Relaxed structures from a DFT study of these cases:
- a 2-atom Ag cluster on α-cristobalite SiO2(101) with 4.9 single silanols per nm²
- a single Ag adatom on α-cristobalite SiO2(101) with 4.9 single silanols per nm²
- a 3-atom Ag cluster on α-cristobalite SiO2(101) with 4.9 single silanols per nm²
- a 4-atom Ag cluster on α-cristobalite SiO2(101) with 4.9 single silanols per nm²
- a 5-atom Ag cluster on α-cristobalite SiO2(101) with 4.9 single silanols per nm²
- a 6-atom Ag cluster on α-cristobalite SiO2(101) with 4.9 single silanols per nm²

They can include metastable forms and reference structures, such as a clean host or a free molecule. Learned potentials proposed many of the starting structures, and made any amorphous part.

A slab (Ag4H16O64Si32), relaxed in r2SCAN+rVV10 with the first 40 atoms held:
116
Lattice="12.8567 0 0 -2.0524 12.6918 0 0 0 26.8" pbc="T T F"
H 7.08 2.814 2
H 3.353 5.987 2
H -0.375 9.16 2
H 8.755 12.333 2
H 1.73 0.184 2.474
H 10.859 3.357 2.474
H 7.132 6.53 2.474
H 3.405 9.703 2.474
O 5.86 1.102 3.332
O 2.133 4.275 3.332
O 11.262 7.448 3.332
O 7.535 10.621 3.332
Si 6.589 2.542 3.355
Si 2.862 5.715 3.355
Si -0.866 8.888 3.355
Si 8.264 12.061 3.355
Si 2.254 0.294 3.843
O 9.267 0.518 3.774
Si 11.383 3.467 3.843
O 5.539 3.691 3.774
Si 7.656 6.64 3.843
O 1.812 6.864 3.774
Si 3.929 9.813 3.843
O 10.941 10.037 3.774
O 0 2.816 3.898
O 9.129 5.989 3.898
O 5.402 9.162 3.898
O 1.675 12.335 3.898
Si 5.232 0.017 4.345
O 2.383 1.84 4.29
Si 1.505 3.19 4.345
O 11.512 5.013 4.29
Si 10.634 6.363 4.345
O 7.785 8.186 4.29
Si 6.907 9.536 4.345
O 4.058 11.359 4.29
O 7.806 2.578 4.414
O 4.078 5.75 4.414
O 0.351 8.923 4.414
O 9.48 12.096 4.414
Si 5.373 4.891 4.846
Si 1.655 8.066 4.849
Si 9.106 1.72 4.852
O 10.407 2.677 4.865
O 6.68 5.843 4.867
O 2.954 9.024 4.864
Si 10.777 11.238 4.855
O -0.774 12.19 4.865
O 5.267 0.645 5.83
O 1.522 3.837 5.825
O 10.666 6.977 5.838
O 6.912 10.183 5.823
O 5.137 4.298 6.329
O 1.498 7.478 6.344
O 8.923 1.153 6.353
O 10.561 10.673 6.353
O 0.144 2.108 7.228
Si 4.623 0.391 7.284
Si 0.89 3.544 7.276
O 9.209 5.334 7.284
Si 10.019 6.736 7.293
O 5.552 8.49 7.28
Si 6.287 9.937 7.288
O 1.766 11.68 7.265
O 3.598 1.594 7.617
O 9.017 7.951 7.633
O -0.167 4.709 7.661
O 5.25 11.114 7.662
Si 5.676 4.468 7.842
Si 9.425 1.342 7.882
Si 1.989 7.692 7.873
Si 11.092 10.84 7.876
O 7.14 3.805 7.981
O -0.297 10.191 8.022
O 10.902 0.731 8.087
O 3.462 7.079 8.125
O 5.835 6.029 8.225
O 9.533 2.904 8.297
Si 8.648 4.253 8.345
O 2.092 9.252 8.255
O -1.634 12.396 8.295
O 5.783 0.405 8.407
Si 12.446 1.089 8.368
O 2.061 3.58 8.389
O 11.183 6.716 8.418
Si 5.018 7.413 8.365
O 7.482 9.97 8.374
Si 1.228 10.613 8.358
O 8.39 0.561 8.837
Si 3.373 2.715 8.763
O 4.661 3.695 8.836
Si -0.33 5.887 8.758
O 0.924 6.896 8.79
Si 8.777 9.09 8.762
Si 5.063 12.26 8.806
O 10.07 10.055 8.856
O -0.239 1.808 9.822
O 8.763 4.984 9.799
O 1.425 11.328 9.806
O 5.251 8.039 9.865
H 6.167 8.207 10.139
H 0.646 1.781 10.21
O 3.049 2.001 10.191
O 8.377 8.39 10.178
H 3.434 1.129 10.348
H -0.551 4.289 10.322
O -0.449 5.247 10.263
O 4.937 11.637 10.289
H 8.838 7.581 10.42
H 4.153 11.121 10.503
H 8.542 4.471 10.579
H 1.369 10.72 10.578
Ag 3.605 7.403 11.473
Ag 3.488 4.71 11.553
Ag 1.296 6.242 11.641
Ag 1.478 8.934 12.092

A slab (Ag4H16O64Si32), relaxed in r2SCAN+rVV10 with the first 40 atoms held:
116
Lattice="12.8567 0 0 -2.0524 12.6918 0 0 0 26.8" pbc="T T F"
H 7.08 2.814 2
H 3.353 5.987 2
H -0.375 9.16 2
H 8.755 12.333 2
H 1.73 0.184 2.474
H 10.859 3.357 2.474
H 7.132 6.53 2.474
H 3.405 9.703 2.474
O 5.86 1.102 3.332
O 2.133 4.275 3.332
O 11.262 7.448 3.332
O 7.535 10.621 3.332
Si 6.589 2.542 3.355
Si 2.862 5.715 3.355
Si -0.866 8.888 3.355
Si 8.264 12.061 3.355
Si 2.254 0.294 3.843
O 9.267 0.518 3.774
Si 11.383 3.467 3.843
O 5.539 3.691 3.774
Si 7.656 6.64 3.843
O 1.812 6.864 3.774
Si 3.929 9.813 3.843
O 10.941 10.037 3.774
O 0 2.816 3.898
O 9.129 5.989 3.898
O 5.402 9.162 3.898
O 1.675 12.335 3.898
Si 5.232 0.017 4.345
O 2.383 1.84 4.29
Si 1.505 3.19 4.345
O 11.512 5.013 4.29
Si 10.634 6.363 4.345
O 7.785 8.186 4.29
Si 6.907 9.536 4.345
O 4.058 11.359 4.29
O 7.806 2.578 4.414
O 4.078 5.75 4.414
O 0.351 8.923 4.414
O 9.48 12.096 4.414
Si 9.109 1.72 4.846
Si 10.777 11.239 4.839
O 10.409 2.677 4.866
Si 5.376 4.891 4.856
O 6.68 5.845 4.865
Si 1.65 8.066 4.854
O 2.953 9.022 4.864
O -0.774 12.191 4.866
O 1.504 3.862 5.816
O 10.652 7.002 5.823
O 6.936 10.17 5.829
O 5.269 0.604 5.854
O 8.948 1.118 6.337
O 10.54 10.641 6.313
O 5.177 4.311 6.351
O 1.464 7.501 6.356
O 5.505 8.477 7.235
Si 4.653 0.373 7.327
O 0.182 2.148 7.254
Si 0.904 3.601 7.288
O 9.247 5.335 7.282
Si 10.012 6.759 7.282
Si 6.287 9.892 7.275
O 1.787 11.672 7.361
O 8.986 7.957 7.621
O 5.268 11.098 7.63
O 3.661 1.599 7.663
O -0.147 4.749 7.715
Si 9.479 1.343 7.849
Si 11.097 10.815 7.816
Si 5.714 4.497 7.872
Si 1.977 7.691 7.882
O -0.307 10.128 7.939
O 7.181 3.854 8.039
O 10.954 0.72 8.075
O 3.444 7.054 8.076
O 9.593 2.904 8.212
O -1.573 12.38 8.188
Si 12.508 1.062 8.325
O 5.838 6.06 8.257
O 2.095 9.246 8.305
O 2.11 3.627 8.36
Si 8.711 4.252 8.367
O 11.2 6.791 8.376
Si 4.985 7.426 8.361
O 7.437 9.9 8.409
Si 1.18 10.577 8.386
O 5.823 0.361 8.455
O 8.441 0.564 8.814
Si 3.403 2.754 8.769
Si -0.347 5.941 8.799
O 0.94 6.915 8.845
Si 8.787 9.082 8.773
O 10.048 10.091 8.797
Si 5.137 12.244 8.764
O 4.692 3.723 8.863
O -0.139 1.688 9.832
O 5.152 8.103 9.833
O 8.812 4.831 9.873
O 1.213 11.248 9.868
H 0.771 1.895 10.102
O 2.979 2.079 10.191
O 8.517 8.403 10.219
H 9.689 4.955 10.251
O -0.611 5.262 10.252
H 6.013 8.007 10.256
O 5.134 11.554 10.256
H 4.617 10.746 10.358
H 3.427 1.271 10.461
H 0.674 10.806 10.545
H 9.288 8.333 10.815
H -0.542 5.85 11.012
Ag 7.378 11.46 11.233
Ag 11.412 0.425 11.327
Ag -1.045 8.834 11.659
Ag 9.876 10.581 11.881

A slab (Ag4H16O64Si32), relaxed in r2SCAN+rVV10 with the first 40 atoms held:
116
Lattice="12.8567 0 0 -2.0524 12.6918 0 0 0 26.8" pbc="T T F"
H 7.08 2.814 2
H 3.353 5.987 2
H -0.375 9.16 2
H 8.755 12.333 2
H 1.73 0.184 2.474
H 10.859 3.357 2.474
H 7.132 6.53 2.474
H 3.405 9.703 2.474
O 5.86 1.102 3.332
O 2.133 4.275 3.332
O 11.262 7.448 3.332
O 7.535 10.621 3.332
Si 6.589 2.542 3.355
Si 2.862 5.715 3.355
Si -0.866 8.888 3.355
Si 8.264 12.061 3.355
Si 2.254 0.294 3.843
O 9.267 0.518 3.774
Si 11.383 3.467 3.843
O 5.539 3.691 3.774
Si 7.656 6.64 3.843
O 1.812 6.864 3.774
Si 3.929 9.813 3.843
O 10.941 10.037 3.774
O 0 2.816 3.898
O 9.129 5.989 3.898
O 5.402 9.162 3.898
O 1.675 12.335 3.898
Si 5.232 0.017 4.345
O 2.383 1.84 4.29
Si 1.505 3.19 4.345
O 11.512 5.013 4.29
Si 10.634 6.363 4.345
O 7.785 8.186 4.29
Si 6.907 9.536 4.345
O 4.058 11.359 4.29
O 7.806 2.578 4.414
O 4.078 5.75 4.414
O 0.351 8.923 4.414
O 9.48 12.096 4.414
Si 5.379 4.891 4.847
Si 1.651 8.066 4.845
Si 9.106 1.718 4.851
O 10.408 2.675 4.865
O 6.677 5.852 4.866
O 2.954 9.022 4.866
Si 10.777 11.236 4.853
O -0.775 12.191 4.865
O 5.245 0.646 5.835
O 1.508 3.832 5.828
O 10.671 7.012 5.82
O 6.916 10.187 5.822
O 8.918 1.136 6.344
O 5.203 4.291 6.337
O 1.471 7.475 6.336
O 10.573 10.642 6.34
O 9.232 5.341 7.229
Si 4.628 0.424 7.309
O 0.157 2.155 7.32
Si 0.887 3.597 7.299
Si 10.012 6.759 7.266
O 5.506 8.559 7.303
Si 6.292 9.981 7.291
O 1.763 11.718 7.323
O 8.988 7.96 7.607
O 3.625 1.642 7.667
O -0.135 4.79 7.672
O 5.28 11.18 7.65
Si 5.74 4.518 7.848
Si 9.458 1.345 7.858
Si 1.975 7.693 7.856
Si -1.75 10.825 7.86
O 10.921 0.694 8.041
O -0.281 10.173 8.025
O 7.201 3.887 8.081
O 3.446 7.051 8.081
O 9.607 2.915 8.21
O 5.868 6.096 8.169
O 2.122 9.256 8.23
O -1.604 12.388 8.236
Si 8.746 4.27 8.349
Si 4.99 7.433 8.331
O 5.805 0.453 8.415
Si 12.452 1.063 8.387
O 2.093 3.66 8.382
O 11.167 6.771 8.397
O 7.482 9.985 8.38
Si 1.238 10.605 8.373
O 8.417 0.611 8.847
Si 3.408 2.809 8.763
O 4.695 3.787 8.843
Si -0.352 5.951 8.788
O 0.927 6.944 8.824
Si 8.776 9.092 8.75
O 10.078 10.047 8.841
Si 5.091 12.313 8.806
O 8.941 4.927 9.826
O 1.44 11.255 9.849
O 12.556 1.65 9.893
O 5.122 7.984 9.876
O 3.063 2.207 10.244
H 9.803 4.796 10.24
H 6.003 8.2 10.215
O 8.383 8.384 10.164
H 0.575 1.756 10.277
O -0.66 5.342 10.26
O 4.953 11.666 10.28
H 8.811 7.549 10.379
H 4.138 11.201 10.495
H 3.614 1.497 10.588
H 1.399 10.644 10.61
H 0.117 5.062 10.783
Ag 3.334 7.407 11.225
Ag 2.576 4.735 11.421
Ag 1.211 6.739 12.515
Ag 1.963 9.337 12.549

A slab (Ag4H16O64Si32), relaxed in r2SCAN+rVV10 with the first 40 atoms held:
116
Lattice="12.8567 0 0 -2.0524 12.6918 0 0 0 26.8" pbc="T T F"
H 7.08 2.814 2
H 3.353 5.987 2
H -0.375 9.16 2
H 8.755 12.333 2
H 1.73 0.184 2.474
H 10.859 3.357 2.474
H 7.132 6.53 2.474
H 3.405 9.703 2.474
O 5.86 1.102 3.332
O 2.133 4.275 3.332
O 11.262 7.448 3.332
O 7.535 10.621 3.332
Si 6.589 2.542 3.355
Si 2.862 5.715 3.355
Si -0.866 8.888 3.355
Si 8.264 12.061 3.355
Si 2.254 0.294 3.843
O 9.267 0.518 3.774
Si 11.383 3.467 3.843
O 5.539 3.691 3.774
Si 7.656 6.64 3.843
O 1.812 6.864 3.774
Si 3.929 9.813 3.843
O 10.941 10.037 3.774
O 0 2.816 3.898
O 9.129 5.989 3.898
O 5.402 9.162 3.898
O 1.675 12.335 3.898
Si 5.232 0.017 4.345
O 2.383 1.84 4.29
Si 1.505 3.19 4.345
O 11.512 5.013 4.29
Si 10.634 6.363 4.345
O 7.785 8.186 4.29
Si 6.907 9.536 4.345
O 4.058 11.359 4.29
O 7.806 2.578 4.414
O 4.078 5.75 4.414
O 0.351 8.923 4.414
O 9.48 12.096 4.414
Si 9.109 1.72 4.849
Si 10.772 11.236 4.848
O 10.408 2.679 4.864
Si 5.378 4.891 4.853
O 6.679 5.849 4.866
Si 1.651 8.066 4.855
O 2.955 9.02 4.866
O -0.774 12.184 4.868
O 5.245 0.64 5.836
O 1.536 3.828 5.826
O 10.676 7.01 5.821
O 6.92 10.18 5.824
O 8.946 1.142 6.347
O 5.193 4.309 6.35
O 10.501 10.646 6.325
O 1.474 7.505 6.362
O 9.236 5.319 7.21
Si 4.617 0.394 7.305
O 0.164 2.11 7.253
Si 0.906 3.549 7.282
Si 10.015 6.736 7.261
O 5.516 8.508 7.273
Si 6.294 9.933 7.285
O 1.775 11.671 7.279
O -0.138 4.734 7.637
O 8.983 7.925 7.614
O 3.609 1.6 7.672
O 5.275 11.121 7.665
Si 11.072 10.797 7.83
Si 9.464 1.356 7.868
Si 5.705 4.5 7.875
Si 1.948 7.688 7.9
O -0.317 10.13 7.888
O 10.929 0.726 8.099
O 7.182 3.891 8.087
O 3.43 7.086 8.135
O 9.588 2.922 8.243
O 5.821 6.071 8.248
O -1.621 12.351 8.236
Si 8.724 4.279 8.348
O 2.057 9.246 8.334
Si 1.165 10.604 8.334
O 5.805 0.414 8.403
Si 12.485 1.055 8.371
O 2.074 3.598 8.398
O 11.175 6.742 8.39
Si 4.981 7.437 8.362
O 7.48 9.949 8.381
O 8.405 0.602 8.822
Si 3.39 2.743 8.804
Si -0.363 5.88 8.76
O 0.913 6.873 8.838
Si 8.772 9.056 8.753
O 10.074 10.013 8.839
Si 5.093 12.284 8.778
O 4.676 3.729 8.851
O -0.148 1.701 9.847
O 8.919 4.971 9.812
O 1.176 11.337 9.774
O 5.182 8.081 9.864
H 0.746 1.631 10.21
H 9.804 4.891 10.193
O -0.713 5.203 10.199
H 6.099 8.2 10.158
O 8.377 8.346 10.167
O 4.947 11.543 10.221
O 3.021 2.118 10.251
H 8.749 7.475 10.345
H -0.254 4.391 10.434
H 1.296 10.8 10.576
H 3.667 1.565 10.727
Ag 3.667 9.551 10.948
H 4.62 12.118 10.953
Ag 5.667 1.241 12.278
Ag 1.669 9.049 12.549
Ag 2.708 11.527 12.555

A slab (Ag4H16O64Si32), relaxed in PBEsol with the first 40 atoms held:
116
Lattice="12.8567 0 0 -2.0524 12.6918 0 0 0 26.8" pbc="T T F"
H 7.08 2.814 2
H 3.353 5.987 2
H -0.375 9.16 2
H 8.755 12.333 2
H 1.73 0.184 2.474
H 10.859 3.357 2.474
H 7.132 6.53 2.474
H 3.405 9.703 2.474
O 5.86 1.102 3.332
O 2.133 4.275 3.332
O 11.262 7.448 3.332
O 7.535 10.621 3.332
Si 6.589 2.542 3.355
Si 2.862 5.715 3.355
Si -0.866 8.888 3.355
Si 8.264 12.061 3.355
Si 2.254 0.294 3.843
O 9.267 0.518 3.774
Si 11.383 3.467 3.843
O 5.539 3.691 3.774
Si 7.656 6.64 3.843
O 1.812 6.864 3.774
Si 3.929 9.813 3.843
O 10.941 10.037 3.774
O 0 2.816 3.898
O 9.129 5.989 3.898
O 5.402 9.162 3.898
O 1.675 12.335 3.898
Si 5.232 0.017 4.345
O 2.383 1.84 4.29
Si 1.505 3.19 4.345
O 11.512 5.013 4.29
Si 10.634 6.363 4.345
O 7.785 8.186 4.29
Si 6.907 9.536 4.345
O 4.058 11.359 4.29
O 7.806 2.578 4.414
O 4.078 5.75 4.414
O 0.351 8.923 4.414
O 9.48 12.096 4.414
Si 9.11 1.72 4.867
O 10.414 2.681 4.88
Si 5.374 4.888 4.86
O 6.686 5.843 4.883
Si 1.659 8.066 4.86
O 2.96 9.028 4.88
Si 10.779 11.236 4.87
O -0.767 12.189 4.88
O 5.27 0.632 5.843
O 1.52 3.838 5.833
O 6.901 10.178 5.834
O 10.678 6.966 5.852
O 5.126 4.297 6.349
O 8.943 1.178 6.388
O 1.508 7.483 6.364
O 10.554 10.682 6.381
Si 4.621 0.396 7.306
O 0.152 2.097 7.251
Si 0.892 3.542 7.293
O 9.179 5.34 7.298
Si 10.019 6.729 7.31
O 5.547 8.497 7.337
Si 6.285 9.948 7.314
O 1.74 11.693 7.313
O 3.599 1.616 7.618
O 9.02 7.962 7.627
O -0.174 4.707 7.683
O 5.248 11.132 7.686
Si 9.426 1.373 7.932
Si 5.661 4.465 7.873
Si 1.988 7.709 7.903
Si 11.078 10.838 7.918
O 7.126 3.79 8.017
O -0.309 10.179 8.066
O 10.905 0.765 8.18
O 3.458 7.083 8.187
O 5.837 6.029 8.261
O 2.099 9.27 8.299
O 5.774 0.421 8.444
Si 12.463 1.107 8.432
O 9.53 2.935 8.375
O 2.062 3.607 8.414
Si 8.625 4.278 8.39
Si 5.02 7.416 8.429
O 7.495 10.002 8.392
Si 1.214 10.624 8.417
O -1.642 12.393 8.359
O 11.166 6.702 8.462
Si 3.363 2.714 8.792
Si -0.33 5.882 8.792
O 0.911 6.917 8.818
Si 8.765 9.079 8.78
Si 5.06 12.273 8.845
O 8.384 0.586 8.882
O 4.654 3.698 8.891
O 10.065 10.041 8.912
O 8.714 5.051 9.836
O -0.155 1.844 9.877
O 5.284 8.013 9.944
O 1.404 11.326 9.881
H 0.771 1.815 10.2
O 2.991 1.962 10.202
H 6.228 8.167 10.185
O 8.314 8.327 10.169
H 3.344 1.058 10.321
O -0.424 5.246 10.31
H 8.684 7.434 10.306
O 4.943 11.658 10.338
H -0.409 4.27 10.359
H 8.549 4.524 10.633
H 1.395 10.678 10.648
H 4.148 11.143 10.559
Ag 3.65 7.398 11.522
Ag 3.442 4.735 11.748
Ag 1.303 6.316 11.655
Ag 1.584 8.982 12.149

A slab (Ag4H16O64Si32), relaxed in rev-vdW-DF2 with the first 40 atoms held:
116
Lattice="12.8567 0 0 -2.0524 12.6918 0 0 0 26.8" pbc="T T F"
H 7.08 2.814 2
H 3.353 5.987 2
H -0.375 9.16 2
H 8.755 12.333 2
H 1.73 0.184 2.474
H 10.859 3.357 2.474
H 7.132 6.53 2.474
H 3.405 9.703 2.474
O 5.86 1.102 3.332
O 2.133 4.275 3.332
O 11.262 7.448 3.332
O 7.535 10.621 3.332
Si 6.589 2.542 3.355
Si 2.862 5.715 3.355
Si -0.866 8.888 3.355
Si 8.264 12.061 3.355
Si 2.254 0.294 3.843
O 9.267 0.518 3.774
Si 11.383 3.467 3.843
O 5.539 3.691 3.774
Si 7.656 6.64 3.843
O 1.812 6.864 3.774
Si 3.929 9.813 3.843
O 10.941 10.037 3.774
O 0 2.816 3.898
O 9.129 5.989 3.898
O 5.402 9.162 3.898
O 1.675 12.335 3.898
Si 5.232 0.017 4.345
O 2.383 1.84 4.29
Si 1.505 3.19 4.345
O 11.512 5.013 4.29
Si 10.634 6.363 4.345
O 7.785 8.186 4.29
Si 6.907 9.536 4.345
O 4.058 11.359 4.29
O 7.806 2.578 4.414
O 4.078 5.75 4.414
O 0.351 8.923 4.414
O 9.48 12.096 4.414
Si 9.107 1.716 4.872
O 10.415 2.679 4.891
Si 5.374 4.886 4.866
O 6.688 5.843 4.893
Si 1.656 8.063 4.867
O 2.962 9.025 4.891
Si 10.778 11.234 4.874
O -0.766 12.19 4.891
O 5.274 0.648 5.841
O 1.523 3.844 5.835
O 6.907 10.188 5.835
O 10.672 6.98 5.851
O 8.919 1.145 6.381
O 5.123 4.286 6.355
O 1.487 7.464 6.368
O 10.549 10.661 6.38
Si 4.621 0.393 7.301
O 0.158 2.092 7.254
Si 0.89 3.546 7.296
O 9.209 5.321 7.304
Si 10.018 6.734 7.313
O 5.558 8.475 7.314
Si 6.282 9.939 7.311
O 1.769 11.667 7.287
O 3.576 1.596 7.622
O 8.995 7.948 7.646
O -0.187 4.707 7.681
O 5.227 11.112 7.688
Si 9.436 1.328 7.919
Si 5.68 4.442 7.876
Si 1.995 7.672 7.904
Si 11.099 10.816 7.91
O 7.149 3.758 7.998
O -0.287 10.142 8.039
O 10.916 0.696 8.12
O 3.469 7.03 8.152
O 9.567 2.896 8.349
O 5.867 6.009 8.269
O 2.129 9.238 8.301
O -1.6 12.377 8.342
O 5.775 0.426 8.445
Si 12.465 1.072 8.412
O 2.063 3.609 8.422
Si 8.654 4.238 8.381
Si 5.027 7.391 8.409
O 7.485 9.997 8.403
Si 1.236 10.595 8.391
O 11.175 6.73 8.461
Si 3.362 2.705 8.798
Si -0.338 5.879 8.803
O 0.928 6.889 8.844
Si 8.765 9.082 8.796
Si 5.053 12.259 8.849
O 8.397 0.552 8.889
O 4.668 3.675 8.892
O 10.079 10.032 8.911
O 8.744 4.987 9.843
O -0.22 1.799 9.875
O 5.243 8.015 9.925
O 1.415 11.317 9.852
O 2.997 1.961 10.216
H 6.172 8.178 10.199
O 8.333 8.363 10.21
H 0.68 1.766 10.255
O -0.461 5.228 10.314
O 4.923 11.635 10.343
H 3.373 1.072 10.359
H -0.533 4.256 10.362
H 8.761 7.515 10.422
H 8.547 4.455 10.63
H 1.352 10.703 10.634
H 4.119 11.132 10.559
Ag 3.608 7.428 11.605
Ag 1.271 6.266 11.801
Ag 3.493 4.722 11.871
Ag 1.474 8.994 12.25

A slab (Ag4H16O64Si32), relaxed in PBEsol with the first 40 atoms held:
116
Lattice="12.8567 0 0 -2.0524 12.6918 0 0 0 26.8" pbc="T T F"
H 7.08 2.814 2
H 3.353 5.987 2
H -0.375 9.16 2
H 8.755 12.333 2
H 1.73 0.184 2.474
H 10.859 3.357 2.474
H 7.132 6.53 2.474
H 3.405 9.703 2.474
O 5.86 1.102 3.332
O 2.133 4.275 3.332
O 11.262 7.448 3.332
O 7.535 10.621 3.332
Si 6.589 2.542 3.355
Si 2.862 5.715 3.355
Si -0.866 8.888 3.355
Si 8.264 12.061 3.355
Si 2.254 0.294 3.843
O 9.267 0.518 3.774
Si 11.383 3.467 3.843
O 5.539 3.691 3.774
Si 7.656 6.64 3.843
O 1.812 6.864 3.774
Si 3.929 9.813 3.843
O 10.941 10.037 3.774
O 0 2.816 3.898
O 9.129 5.989 3.898
O 5.402 9.162 3.898
O 1.675 12.335 3.898
Si 5.232 0.017 4.345
O 2.383 1.84 4.29
Si 1.505 3.19 4.345
O 11.512 5.013 4.29
Si 10.634 6.363 4.345
O 7.785 8.186 4.29
Si 6.907 9.536 4.345
O 4.058 11.359 4.29
O 7.806 2.578 4.414
O 4.078 5.75 4.414
O 0.351 8.923 4.414
O 9.48 12.096 4.414
Si 9.111 1.718 4.866
O 10.414 2.679 4.879
Si 5.383 4.89 4.86
O 6.683 5.854 4.881
Si 1.655 8.066 4.857
O 2.96 9.024 4.881
Si 10.78 11.233 4.867
O -0.769 12.192 4.881
O 1.498 3.831 5.838
O 10.68 7.014 5.826
O 6.906 10.18 5.835
O 5.234 0.633 5.85
O 8.935 1.156 6.376
O 5.215 4.29 6.361
O 1.48 7.477 6.357
O 10.571 10.642 6.364
O 9.212 5.34 7.227
Si 4.618 0.432 7.335
Si 0.879 3.6 7.318
Si 10.001 6.759 7.269
Si 6.283 9.995 7.316
O 0.158 2.148 7.352
O 5.476 8.581 7.357
O 1.73 11.735 7.382
O 8.969 7.965 7.592
O 3.618 1.666 7.682
O -0.157 4.792 7.688
O 5.281 11.213 7.668
Si 9.459 1.373 7.905
Si 5.735 4.528 7.884
Si 1.967 7.704 7.889
Si 11.091 10.816 7.899
O 10.918 0.714 8.131
O 3.434 7.048 8.147
O -0.295 10.159 8.082
O 7.196 3.897 8.161
O 5.872 6.112 8.201
O 9.613 2.945 8.275
O 2.126 9.268 8.269
O -1.616 12.379 8.289
O 2.088 3.697 8.402
Si 8.746 4.304 8.397
O 11.144 6.777 8.42
Si 4.98 7.443 8.39
O 7.48 10.007 8.407
Si 1.224 10.61 8.438
O 5.793 0.476 8.45
Si 12.463 1.074 8.453
Si 3.393 2.826 8.794
Si -0.369 5.954 8.813
Si 8.755 9.072 8.766
Si 5.085 12.334 8.843
O 8.405 0.647 8.893
O 4.687 3.801 8.89
O 0.906 6.959 8.855
O 10.063 10.027 8.886
O 8.969 5.01 9.859
O 1.431 11.239 9.93
O -0.235 1.659 9.96
O 5.149 7.969 9.951
H 9.871 4.921 10.23
O 8.331 8.313 10.158
H 0.678 1.79 10.281
O 3.014 2.212 10.272
O -0.689 5.359 10.298
H 8.682 7.409 10.274
H 6.064 8.158 10.255
O 4.95 11.691 10.325
H 4.117 11.235 10.538
H 3.54 1.461 10.598
H 1.45 10.593 10.687
H 0.104 5.131 10.849
Ag 3.415 7.449 11.336
Ag 2.53 4.818 11.52
Ag 1.213 6.87 12.521
Ag 2.057 9.417 12.594

A slab (Ag4H16O64Si32), relaxed in rev-vdW-DF2 with the first 40 atoms held:
116
Lattice="12.8567 0 0 -2.0524 12.6918 0 0 0 26.8" pbc="T T F"
H 7.08 2.814 2
H 3.353 5.987 2
H -0.375 9.16 2
H 8.755 12.333 2
H 1.73 0.184 2.474
H 10.859 3.357 2.474
H 7.132 6.53 2.474
H 3.405 9.703 2.474
O 5.86 1.102 3.332
O 2.133 4.275 3.332
O 11.262 7.448 3.332
O 7.535 10.621 3.332
Si 6.589 2.542 3.355
Si 2.862 5.715 3.355
Si -0.866 8.888 3.355
Si 8.264 12.061 3.355
Si 2.254 0.294 3.843
O 9.267 0.518 3.774
Si 11.383 3.467 3.843
O 5.539 3.691 3.774
Si 7.656 6.64 3.843
O 1.812 6.864 3.774
Si 3.929 9.813 3.843
O 10.941 10.037 3.774
O 0 2.816 3.898
O 9.129 5.989 3.898
O 5.402 9.162 3.898
O 1.675 12.335 3.898
Si 5.232 0.017 4.345
O 2.383 1.84 4.29
Si 1.505 3.19 4.345
O 11.512 5.013 4.29
Si 10.634 6.363 4.345
O 7.785 8.186 4.29
Si 6.907 9.536 4.345
O 4.058 11.359 4.29
O 7.806 2.578 4.414
O 4.078 5.75 4.414
O 0.351 8.923 4.414
O 9.48 12.096 4.414
Si 9.107 1.715 4.87
O 10.416 2.677 4.89
Si 5.38 4.887 4.867
O 6.685 5.853 4.891
Si 1.653 8.063 4.864
O 2.962 9.023 4.892
Si 10.778 11.232 4.872
O -0.767 12.191 4.891
O 5.249 0.65 5.846
O 1.507 3.837 5.839
O 10.674 7.018 5.831
O 6.911 10.189 5.835
O 8.913 1.128 6.371
O 5.195 4.281 6.366
O 1.463 7.461 6.361
O 10.562 10.628 6.366
O 9.233 5.322 7.244
Si 4.622 0.423 7.324
O 0.163 2.134 7.337
Si 0.883 3.592 7.318
Si 10.006 6.755 7.281
O 5.511 8.542 7.339
Si 6.285 9.981 7.314
O 1.765 11.701 7.339
O 8.96 7.953 7.618
O 3.595 1.638 7.674
O -0.163 4.781 7.69
O 5.255 11.177 7.677
Si 9.468 1.328 7.894
Si 5.744 4.491 7.887
Si 1.982 7.671 7.888
Si -1.745 10.797 7.893
O -0.272 10.124 8.045
O 10.931 0.655 8.073
O 7.21 3.84 8.111
O 3.454 7.004 8.108
O 5.899 6.074 8.227
O 9.642 2.903 8.261
O 2.155 9.238 8.276
O -1.574 12.364 8.281
Si 12.468 1.043 8.427
O 2.087 3.679 8.416
Si 8.756 4.255 8.387
O 11.158 6.785 8.429
Si 4.998 7.41 8.378
O 7.483 10.01 8.411
Si 1.247 10.586 8.406
O 5.793 0.471 8.451
Si 3.39 2.794 8.801
Si -0.364 5.942 8.824
Si 8.761 9.079 8.784
Si 5.077 12.311 8.849
O 8.42 0.602 8.896
O 4.698 3.759 8.895
O 0.932 6.926 8.874
O 10.084 10.021 8.894
O 12.57 1.637 9.941
O 8.938 4.934 9.871
O 5.121 7.969 9.936
O 1.433 11.254 9.889
O 8.34 8.351 10.196
H 0.606 1.734 10.319
O 3.022 2.159 10.276
H 9.812 4.809 10.287
O -0.688 5.33 10.305
H 6.02 8.177 10.265
O 4.936 11.665 10.335
H 8.733 7.478 10.376
H 3.558 1.413 10.595
H 4.102 11.214 10.551
H 1.394 10.642 10.665
H 0.086 5.059 10.851
Ag 3.374 7.447 11.397
Ag 2.559 4.762 11.682
Ag 1.204 6.838 12.696
Ag 2 9.453 12.675
